Relaxed structures: P63/mmc Mg(10-11) on R-3m RbTmS2(10-14)

6 cells of Mg(10-11) on 3 of RbTmS2(10-14), with [1-543] along [3-2-1-1]; the film is strained by −0.3% and −4.3% in the plane and +1.7% along its normal. The learned potential PET-MAD placed the film on the substrate, for up to three pairs of terminations. DFT then relaxed up to 6 Å on each side of the interface, with the rest of the substrate held and the rest of the film rigid, and the same atoms of each slab alone.

The interface (Mg60Rb21S42Tm21), relaxed in r2SCAN+rVV10:
144
Lattice="3.9817 8.8867 0 -7.9634 8.8867 0 0 0 44.8" pbc="T T F"
Rb -3.977 6.901 6.723
Rb 0.005 6.901 6.723
Rb -3.977 15.787 6.723
S -5.971 9.548 6.781
S -1.989 9.548 6.781
S 1.992 9.548 6.781
Tm 0 2.396 7.227
S -1.991 4.309 7.215
Tm -3.982 11.283 7.227
Tm 0 11.283 7.227
S -5.973 13.196 7.215
S -1.991 13.196 7.215
S 0 2.485 9.876
S -3.982 11.372 9.876
S 0 11.372 9.876
Tm -1.992 4.403 9.981
Rb -5.971 8.766 9.974
Rb -1.989 8.766 9.974
Rb 1.993 8.766 9.974
Tm -5.973 13.29 9.981
Tm -1.992 13.29 9.981
S -3.982 6.242 10.191
S -0.001 6.242 10.191
S -3.982 15.129 10.191
S -1.991 4.356 12.767
S -5.973 13.243 12.767
S -1.991 13.243 12.767
Rb 0 1.751 12.999
Tm -3.982 6.194 12.999
Tm 0 6.194 12.999
Rb -3.982 10.637 12.999
Rb 0 10.637 12.999
Tm -3.982 15.081 12.999
S -5.973 8.032 13.231
S -1.991 8.032 13.231
S 1.991 8.032 13.231
S -3.982 6.14 15.718
S 0 6.14 15.718
S -3.982 15.027 15.718
Rb -1.991 3.535 15.95
Tm -5.973 7.978 15.95
Tm -1.991 7.978 15.95
Tm 1.991 7.978 15.95
Rb -5.973 12.421 15.95
Rb -1.991 12.421 15.95
S 0 0.929 16.182
S -3.982 9.816 16.182
S 0 9.816 16.182
S -5.973 7.924 18.669
S -1.991 7.924 18.669
S 1.991 7.924 18.669
Tm 0 0.875 18.901
Rb -3.982 5.319 18.901
Rb 0 5.319 18.901
Tm -3.982 9.762 18.901
Tm 0 9.762 18.901
Rb -3.982 14.205 18.901
S -1.991 2.713 19.133
S -5.973 11.6 19.133
S -1.991 11.6 19.133
S 0.005 0.828 21.614
S -3.985 9.727 21.618
S -0.014 9.726 21.63
Rb -5.953 7.115 21.829
Rb -1.994 7.109 21.845
Tm -5.98 11.556 21.844
Tm -1.983 2.654 21.87
Rb 1.959 7.138 21.905
Tm -2.005 11.562 21.857
S -3.974 4.485 22.084
S 0.002 4.503 22.114
S -4.005 13.417 22.062
S -1.97 2.599 24.62
S -5.959 11.525 24.574
S -2.052 11.566 24.59
Rb -7.952 8.877 24.745
Tm -3.998 13.437 24.734
Tm -3.976 4.441 24.767
Tm -0.004 4.473 24.821
Rb -3.96 8.907 24.766
Rb -0.097 8.998 24.82
S -1.997 6.262 24.984
S -1.952 15.166 24.969
S 1.951 6.32 25.197
Mg -5.804 11.164 27.158
Mg -2.689 11.716 27.434
Mg -2.011 6.236 27.497
Mg -1.638 15.076 27.492
Mg -1.533 2.031 27.59
Mg 1.337 7.226 27.699
Mg 0.14 12.767 28.217
Mg -4.51 14.031 28.209
Mg 0.365 4.332 28.314
Mg -7.35 8.646 28.265
Mg -3.737 8.885 28.315
Mg -0.549 9.738 28.341
Mg -3.849 6.214 30.2
Mg -1.035 7.454 30.225
Mg -5.027 11.858 30.233
Mg 1.723 8.936 30.273
Mg -2.305 13.3 30.272
Mg 0.176 1.784 30.352
Mg -1.387 4.402 30.663
Mg 1.498 5.75 30.685
Mg -2.508 10.22 30.725
Mg -3.789 16 30.722
Mg -5.312 8.822 30.801
Mg 0.183 11.591 30.856
Mg -1.693 1.932 32.814
Mg 0.961 3.414 32.814
Mg -5.675 6.376 32.814
Mg -3.021 7.857 32.814
Mg -0.366 9.338 32.814
Mg -4.348 13.781 32.814
Mg -3.09 4.7 33.191
Mg -0.436 6.181 33.191
Mg 2.219 7.662 33.191
Mg -7.072 9.143 33.191
Mg -4.417 10.625 33.191
Mg -1.763 12.106 33.191
Mg -0.971 3.819 35.281
Mg 1.684 5.3 35.281
Mg -4.953 8.262 35.281
Mg -2.298 9.743 35.281
Mg 0.356 11.225 35.281
Mg -3.625 15.668 35.281
Mg -2.337 6.594 35.65
Mg 0.317 8.075 35.65
Mg 2.971 9.556 35.65
Mg -6.319 11.037 35.65
Mg -3.665 12.518 35.65
Mg -1.01 13.999 35.65
Mg -2.907 4.224 37.788
Mg -0.253 5.705 37.788
Mg 2.401 7.186 37.788
Mg -6.889 8.667 37.788
Mg -4.235 10.148 37.788
Mg -1.58 11.629 37.788
Mg -0.249 2.606 38.087
Mg -4.231 7.049 38.087
Mg -1.576 8.53 38.087
Mg 1.078 10.011 38.087
Mg -5.558 12.974 38.087
Mg -2.904 14.455 38.087

The strained slab of P63/mmc Mg(10-11) alone (Mg60), relaxed in r2SCAN+rVV10:
60
Lattice="3.9817 8.8867 0 -7.9634 8.8867 0 0 0 24" pbc="T T F"
Mg -1.966 5.478 6.92
Mg 0.69 6.957 6.921
Mg 3.343 8.44 6.919
Mg -5.949 9.921 6.92
Mg -3.293 11.401 6.921
Mg -0.638 12.883 6.92
Mg -1.953 2.392 7.209
Mg 0.701 3.874 7.21
Mg -5.936 6.836 7.209
Mg -3.282 8.317 7.21
Mg -0.626 9.797 7.209
Mg -4.608 14.241 7.209
Mg 0.139 1.506 9.332
Mg -3.843 5.95 9.332
Mg -1.188 7.431 9.332
Mg 1.466 8.912 9.332
Mg -5.17 11.874 9.332
Mg -2.515 13.355 9.332
Mg -1.209 4.291 9.705
Mg 1.446 5.772 9.706
Mg -5.19 8.735 9.705
Mg -2.536 10.216 9.705
Mg 0.119 11.697 9.704
Mg -3.863 16.14 9.704
Mg 0.921 3.407 11.815
Mg -3.061 7.851 11.815
Mg -0.406 9.332 11.815
Mg 2.248 10.813 11.815
Mg -4.388 13.775 11.815
Mg -1.734 15.256 11.815
Mg -3.13 4.694 12.191
Mg -0.476 6.175 12.191
Mg 2.179 7.656 12.191
Mg -7.112 9.137 12.191
Mg -4.458 10.618 12.191
Mg -1.803 12.1 12.191
Mg -1.011 3.813 14.282
Mg 1.643 5.294 14.282
Mg -4.993 8.256 14.282
Mg -2.338 9.737 14.282
Mg 0.316 11.218 14.282
Mg -3.665 15.662 14.282
Mg -2.378 6.587 14.651
Mg 0.277 8.069 14.651
Mg 2.931 9.55 14.651
Mg -6.359 11.031 14.651
Mg -3.705 12.512 14.651
Mg -1.05 13.993 14.651
Mg -2.948 4.218 16.789
Mg -0.293 5.699 16.789
Mg 2.361 7.18 16.789
Mg -6.929 8.661 16.789
Mg -4.275 10.142 16.789
Mg -1.62 11.623 16.789
Mg -0.289 2.6 17.088
Mg -4.271 7.043 17.088
Mg -1.617 8.524 17.088
Mg 1.038 10.005 17.088
Mg -5.598 12.967 17.088
Mg -2.944 14.449 17.088
